Relaxed crystal structures

Ru2TiIn (Fm-3m), relaxed in r2SCAN:
{"group": "Fm-3m", "cell": {"a": 6.269}, "sites": [["Ti", "4a", 0, 0, 0], ["Ru", "8c", 0.25, 0.25, 0.25], ["In", "4b", 0.5, 0.5, 0.5]]}

Rh2InAl (Fm-3m), relaxed in r2SCAN:
{"group": "Fm-3m", "cell": {"a": 6.204}, "sites": [["Al", "4a", 0, 0, 0], ["Rh", "8c", 0.25, 0.25, 0.25], ["In", "4b", 0.5, 0.5, 0.5]]}
